Relaxed structures from a DFT study of the Σ55 (756)[11-2] symmetric tilt grain boundary in bcc W

They can include metastable forms and reference structures, such as a clean host or a free molecule. Learned potentials proposed many of the starting structures, and made any amorphous part.

One form of the boundary (W84), relaxed in r2SCAN:
84
Lattice="7.7624 0 0 -1.2937 6.7844 0 0 0 25.9993" pbc="T T T"
W 0.123 4.611 0.183
W 4.003 2.393 0.498
W 0.128 0.169 0.76
W 2.718 4.748 1.109
W 6.576 2.512 1.396
W 2.722 0.291 1.7
W 5.288 4.859 1.997
W 1.421 2.639 2.21
W 5.278 0.432 2.66
W 0.12 4.98 2.914
W 4.014 2.745 3.233
W 0.137 0.521 3.379
W 2.691 5.187 3.867
W 6.512 2.897 4.179
W 2.691 0.64 4.491
W 5.283 5.227 4.623
W 1.387 3.002 4.699
W -0.096 0.893 5.861
W 3.822 3.168 5.924
W 0.023 5.416 5.937
W 5.001 0.767 6.3
W 1.166 3.048 7.108
W 5.062 5.279 7.217
W 2.513 0.674 7.386
W 6.288 2.921 7.694
W 2.474 5.177 8.041
W 7.643 0.558 8.397
W 3.772 2.777 8.631
W -0.129 5.018 8.926
W 5.047 0.457 9.233
W 1.177 2.663 9.624
W 5.055 4.886 9.863
W 2.466 0.321 10.151
W 6.338 2.542 10.451
W 2.468 4.773 10.752
W 7.641 0.201 11.068
W 3.755 2.418 11.365
W -0.12 4.644 11.666
W 5.045 0.081 11.973
W 1.175 2.298 12.296
W 5.045 4.516 12.551
W 1.174 6.731 12.885
W 6.345 2.173 13.183
W 2.465 4.391 13.498
W 6.341 6.616 13.76
W 3.751 2.037 14.109
W -0.107 4.272 14.396
W 3.747 6.493 14.7
W 1.181 1.925 14.996
W 5.048 4.146 15.209
W 1.19 6.352 15.66
W 6.348 1.805 15.913
W 2.455 4.039 16.233
W 6.331 6.264 16.379
W 3.778 1.597 16.867
W -0.044 3.888 17.179
W 3.778 6.144 17.49
W 1.185 1.558 17.623
W 5.082 3.782 17.699
W 6.446 1.369 18.937
W 2.647 3.616 18.924
W 6.565 5.891 18.86
W 1.467 6.017 19.299
W 5.303 3.736 20.108
W 1.407 1.505 20.217
W 3.955 6.111 20.386
W 0.18 3.863 20.694
W 3.995 1.608 21.041
W -1.175 6.227 21.396
W 2.696 4.007 21.63
W 6.598 1.767 21.925
W 1.421 6.327 22.233
W 5.291 4.121 22.624
W 1.414 1.898 22.863
W 4.003 6.463 23.151
W 0.131 4.242 23.45
W 4.001 2.012 23.752
W -1.172 6.583 24.068
W 2.713 4.367 24.365
W 6.589 2.141 24.666
W 1.424 6.703 24.973
W 5.294 4.486 25.295
W 1.423 2.268 25.55
W 5.295 0.053 25.885

One form of the boundary (W84), relaxed in r2SCAN:
84
Lattice="7.7624 0 0 -1.2937 6.7844 0 0 0 25.9671" pbc="T T T"
W 0.083 4.805 0.166
W 3.975 2.584 0.471
W 0.084 0.365 0.727
W 2.676 4.962 1.085
W 6.522 2.71 1.415
W 2.696 0.474 1.678
W 5.252 5.042 1.965
W 1.394 2.821 2.124
W 5.218 0.669 2.696
W 0.064 5.169 2.918
W 3.934 2.981 3.175
W 0.102 0.718 3.295
W 2.635 5.355 3.871
W 2.601 0.818 4.493
W 5.203 5.408 4.547
W 1.269 3.15 4.564
W 6.371 3.028 4.901
W -0.103 0.805 5.804
W 3.839 3.022 5.891
W -0.017 5.251 6.022
W 4.975 0.564 6.323
W 1.223 2.841 6.984
W 5.097 5.064 7.128
W 2.526 0.474 7.373
W 6.354 2.735 7.708
W 2.513 4.967 8.008
W 7.672 0.366 8.349
W 3.799 2.588 8.596
W -0.083 4.821 8.896
W 5.083 0.258 9.196
W 1.208 2.47 9.567
W 5.093 4.695 9.813
W 2.5 0.129 10.12
W 6.376 2.345 10.422
W 2.502 4.575 10.719
W 7.678 0.003 11.033
W 3.792 2.219 11.325
W -0.082 4.445 11.635
W 3.792 6.671 11.931
W 1.214 2.099 12.253
W 5.079 4.32 12.5
W 1.212 6.531 12.862
W 6.386 1.98 13.15
W 2.494 4.201 13.455
W 6.384 6.419 13.71
W 3.793 1.822 14.069
W -0.053 4.075 14.399
W 3.773 6.31 14.662
W 1.216 1.742 14.948
W 5.075 3.963 15.108
W 1.251 6.115 15.68
W 6.404 1.615 15.902
W 2.534 3.804 16.159
W 6.366 6.067 16.279
W 3.834 1.429 16.854
W 1.266 1.376 17.53
W 5.2 3.634 17.548
W 3.867 5.967 17.477
W 0.098 3.756 17.884
W 6.571 5.979 18.788
W 2.63 3.762 18.875
W 6.486 1.533 19.006
W 1.494 6.22 19.306
W 5.245 3.944 19.967
W 1.372 1.721 20.112
W 3.942 6.31 20.357
W 0.115 4.049 20.692
W 3.956 1.817 20.992
W -1.204 6.418 21.332
W 2.669 4.196 21.58
W 6.552 1.963 21.879
W 1.385 6.526 22.179
W 5.26 4.314 22.551
W 1.376 2.09 22.797
W 3.968 6.655 23.104
W 0.092 4.439 23.406
W 3.966 2.21 23.702
W -1.21 6.781 24.017
W 2.677 4.565 24.309
W 6.551 2.339 24.618
W 2.677 0.113 24.914
W 5.255 4.685 25.236
W 1.39 2.464 25.483
W 5.257 0.253 25.846

One form of the boundary (W166), relaxed in r2SCAN:
166
Lattice="15.5248 0 0 -1.2937 6.7844 0 0 0 25.6614" pbc="T T T"
W 7.783 2.086 0.222
W 0.023 2.077 0.265
W 10.356 6.655 0.547
W 2.622 6.655 0.59
W 6.487 4.441 0.861
W 14.249 4.434 0.866
W 10.349 2.209 1.129
W 2.621 2.209 1.185
W 6.498 0 1.476
W 12.958 6.77 1.45
W 9.056 4.555 1.731
W 1.332 4.552 1.784
W 12.953 2.321 1.985
W 5.205 2.352 2.092
W 1.323 0.12 2.395
W 9.06 0.125 2.359
W 11.652 4.677 2.645
W 3.91 4.68 2.705
W 0.036 2.454 2.972
W 7.764 2.474 2.979
W 11.651 0.225 3.206
W 3.914 0.252 3.283
W 6.487 4.823 3.622
W 14.261 4.822 3.565
W 10.323 2.601 3.848
W 2.614 2.582 3.922
W 14.29 0.324 4.185
W 6.498 0.371 4.222
W 1.318 4.929 4.449
W 9.062 4.937 4.449
W 12.964 2.672 4.53
W 5.204 2.751 4.846
W 9.027 0.505 5.124
W 1.234 0.474 5.226
W 11.694 5.091 5.422
W 3.932 5.048 5.454
W 7.774 2.847 5.717
W 0.048 2.871 5.651
W 11.66 0.631 5.78
W 3.922 0.638 5.893
W 6.465 5.24 6.458
W 10.316 2.959 6.634
W 2.583 2.981 6.725
W 6.5 0.78 6.947
W 12.947 3.205 6.893
W 14.203 0.87 6.99
W 9.096 5.327 7.031
W 1.327 5.353 6.991
W 14.233 5.43 7.597
W 5.196 3.141 7.666
W 11.61 0.895 8.253
W 0.004 3.119 8.331
W 7.782 3.145 8.35
W 3.888 5.38 8.299
W 3.885 0.912 8.353
W 11.615 5.342 8.501
W 8.99 0.756 8.72
W 1.24 0.768 8.768
W 12.924 2.971 9.345
W 1.277 5.22 9.543
W 9.026 5.224 9.59
W 6.48 0.679 9.708
W 14.238 0.608 9.78
W 2.621 2.895 9.905
W 10.284 2.86 10.068
W 6.353 5.03 10.178
W 14.206 5.094 10.381
W 3.887 0.496 10.779
W 11.613 0.5 10.769
W -0.001 2.726 10.981
W 7.725 2.718 10.966
W 3.898 4.916 11.19
W 11.614 4.942 11.291
W 1.266 0.408 11.561
W 9.004 0.376 11.559
W 5.174 2.622 11.846
W 12.922 2.605 11.941
W 1.286 4.82 12.161
W 9.011 4.816 12.207
W 6.459 0.247 12.441
W 14.206 0.257 12.504
W 2.584 2.485 12.743
W 10.306 2.473 12.799
W 6.448 4.699 13.053
W 14.208 4.707 13.095
W 3.875 0.13 13.378
W 11.609 0.129 13.421
W 7.744 2.344 13.692
W -0.018 2.35 13.696
W 3.882 4.576 13.959
W 11.61 4.575 14.015
W 1.273 0.014 14.281
W 9.027 0 14.306
W 5.175 2.229 14.561
W 12.899 2.232 14.614
W 1.278 4.463 14.816
W 9.026 4.432 14.923
W 5.171 6.66 15.19
W 12.908 6.665 15.226
W 2.579 2.108 15.475
W 10.321 2.104 15.536
W 6.467 4.31 15.81
W 14.195 4.33 15.803
W 2.58 6.559 16.037
W 10.317 6.533 16.114
W -0.03 1.962 16.395
W 7.745 1.962 16.452
W 3.908 4.183 16.679
W 11.617 4.202 16.753
W -0.059 6.46 17.016
W 7.733 6.413 17.053
W 5.169 1.847 17.28
W 12.913 1.855 17.28
W 1.267 4.113 17.361
W 9.027 4.033 17.677
W 5.205 6.279 17.955
W 12.998 6.31 18.057
W 2.537 1.694 18.253
W 10.299 1.736 18.285
W 6.458 3.937 18.548
W 14.183 3.913 18.482
W 2.571 6.153 18.611
W 10.309 6.147 18.724
W 7.766 1.544 19.288
W 3.915 3.825 19.464
W 11.648 3.803 19.556
W 1.284 3.579 19.724
W 12.904 1.432 19.822
W 0.028 5.914 19.821
W 7.731 6.004 19.778
W 5.136 1.457 19.862
W -0.001 1.354 20.428
W 9.035 3.643 20.496
W 10.344 1.405 21.129
W 2.621 5.889 21.084
W 6.449 3.639 21.18
W 14.227 3.666 21.162
W 10.346 5.872 21.183
W 2.617 1.442 21.331
W 5.241 6.028 21.55
W 12.991 6.017 21.599
W 1.307 3.814 22.175
W 5.205 1.561 22.42
W 12.954 1.564 22.373
W 7.751 6.106 22.539
W -0.007 6.176 22.611
W 11.61 3.889 22.735
W 3.947 3.925 22.899
W 7.879 1.754 23.009
W 0.025 1.69 23.212
W 2.618 6.284 23.599
W 10.344 6.289 23.609
W 6.506 4.066 23.797
W 14.232 4.058 23.812
W 10.334 1.868 24.021
W 2.617 1.842 24.121
W 5.227 6.408 24.389
W 12.965 6.376 24.392
W 9.057 4.162 24.677
W 1.309 4.179 24.771
W 5.22 1.968 25.038
W 12.945 1.964 24.991
W 0.025 6.527 25.335
W 7.772 6.538 25.272
W 3.925 4.312 25.63
W 11.647 4.299 25.573

The cleaved cell (W84), relaxed in r2SCAN:
84
Lattice="7.7624 0 0 -1.2937 6.7844 0 0 0 38.9993" pbc="T T F"
W -0.127 0.905 7.097
W 3.739 3.116 7.349
W -0.131 5.352 7.585
W 5.057 0.798 7.842
W 1.178 3.013 8.104
W 5.056 5.223 8.356
W 2.454 0.68 8.604
W 6.336 2.916 8.842
W 2.456 5.158 9.105
W 7.637 0.569 9.547
W 3.752 2.794 9.831
W -0.122 5.015 10.114
W 5.047 0.451 10.413
W 1.171 2.674 10.726
W 5.049 4.881 11.021
W 2.465 0.323 11.336
W 6.342 2.543 11.636
W 2.462 4.77 11.931
W 7.643 0.199 12.257
W 3.757 2.414 12.56
W -0.119 4.638 12.859
W 5.046 0.074 13.165
W 1.174 2.296 13.466
W 5.046 4.51 13.737
W 1.177 6.729 14.073
W 6.351 2.171 14.366
W 2.467 4.388 14.676
W 6.345 6.614 14.937
W 3.752 2.039 15.284
W -0.104 4.271 15.571
W 3.753 6.492 15.872
W 1.183 1.926 16.172
W 5.052 4.148 16.385
W 1.195 6.354 16.827
W 6.356 1.804 17.085
W 2.46 4.04 17.407
W 6.338 6.261 17.559
W 3.785 1.592 18.04
W -0.039 3.89 18.367
W 3.785 6.148 18.683
W 1.195 1.557 18.804
W 5.085 3.773 18.876
W 6.571 5.895 20.039
W 6.449 1.375 20.111
W 2.647 3.625 20.099
W 1.482 6.037 20.472
W 5.305 3.752 21.285
W 1.409 1.522 21.396
W 3.959 6.127 21.576
W 0.186 3.878 21.88
W 3.999 1.627 22.23
W -1.169 6.242 22.579
W 2.699 4.02 22.814
W 6.6 1.783 23.114
W 1.425 6.344 23.419
W 5.298 4.134 23.806
W 1.418 1.908 24.044
W 4.009 6.475 24.328
W 0.134 4.253 24.629
W 4.006 2.02 24.93
W -1.168 6.591 25.25
W 2.716 4.374 25.535
W 6.596 2.148 25.839
W 1.423 6.713 26.139
W 5.302 4.496 26.461
W 1.424 2.279 26.732
W 5.301 0.067 27.062
W 0.128 4.623 27.36
W 4.007 2.401 27.67
W 0.129 0.176 27.984
W 2.716 4.751 28.276
W 6.593 2.529 28.588
W 2.719 0.31 28.884
W 5.299 4.873 29.173
W 1.419 2.647 29.452
W 5.295 0.452 29.901
W 0.12 4.991 30.161
W 4.001 2.757 30.399
W 0.136 0.517 30.644
W 2.726 5.09 30.898
W 6.601 2.873 31.161
W 2.709 0.642 31.413
W 5.285 5.191 31.654
W 1.421 2.98 31.902

The cleaved cell (W84), relaxed in r2SCAN:
84
Lattice="7.7624 0 0 -1.2937 6.7844 0 0 0 38.9993" pbc="T T F"
W 2.521 0.952 6.857
W -0.076 0.925 7.551
W 3.708 3.108 7.808
W -0.112 5.391 8.075
W 5.039 0.82 8.282
W 1.176 3.032 8.593
W 5.064 5.263 8.859
W 2.465 0.675 9.25
W 6.328 2.943 9.346
W 2.48 5.157 9.693
W 7.622 0.596 10.064
W 3.763 2.818 10.352
W -0.115 5.023 10.649
W 5.044 0.463 10.945
W 1.167 2.683 11.268
W 5.059 4.9 11.553
W 2.463 0.335 11.93
W 6.343 2.559 12.161
W 2.466 4.774 12.467
W 7.639 0.212 12.788
W 3.759 2.431 13.095
W -0.122 4.646 13.391
W 5.054 0.09 13.694
W 1.167 2.316 14.007
W 5.047 4.525 14.269
W 1.175 6.742 14.608
W 6.348 2.186 14.901
W 2.467 4.402 15.215
W 6.344 6.63 15.473
W 3.749 2.051 15.822
W -0.106 4.288 16.11
W 3.749 6.508 16.413
W 1.181 1.94 16.71
W 5.05 4.162 16.923
W 1.194 6.367 17.375
W 6.35 1.819 17.622
W 2.456 4.054 17.947
W 6.331 6.277 18.097
W 3.78 1.61 18.583
W -0.045 3.906 18.906
W 3.776 6.162 19.22
W 1.186 1.573 19.339
W 5.078 3.789 19.413
W 2.632 3.647 20.639
W 6.554 5.921 20.576
W 6.437 1.404 20.657
W 1.456 6.064 21.017
W 5.282 3.784 21.822
W 1.385 1.554 21.936
W 3.936 6.159 22.112
W 0.163 3.911 22.421
W 3.974 1.661 22.768
W -1.194 6.271 23.119
W 2.674 4.053 23.353
W 6.577 1.814 23.648
W 1.401 6.377 23.955
W 5.272 4.165 24.341
W 1.39 1.941 24.582
W 3.983 6.509 24.863
W 0.11 4.282 25.168
W 3.974 2.052 25.465
W -1.191 6.631 25.786
W 2.687 4.405 26.073
W 6.569 2.186 26.375
W 1.397 6.749 26.673
W 5.272 4.532 26.988
W 1.396 2.322 27.304
W 5.27 0.096 27.593
W 0.103 4.658 27.901
W 3.978 2.432 28.217
W 0.101 0.224 28.516
W 2.681 4.786 28.823
W 6.572 2.567 29.122
W 2.682 0.345 29.406
W 5.273 4.906 29.693
W 1.385 2.711 30.131
W 5.264 0.469 30.396
W 0.089 5.016 30.637
W 3.987 2.775 30.877
W 0.107 0.564 31.135
W 2.693 5.134 31.397
W 6.557 2.905 31.652
W 2.669 0.667 31.884
W 5.271 5.239 32.143
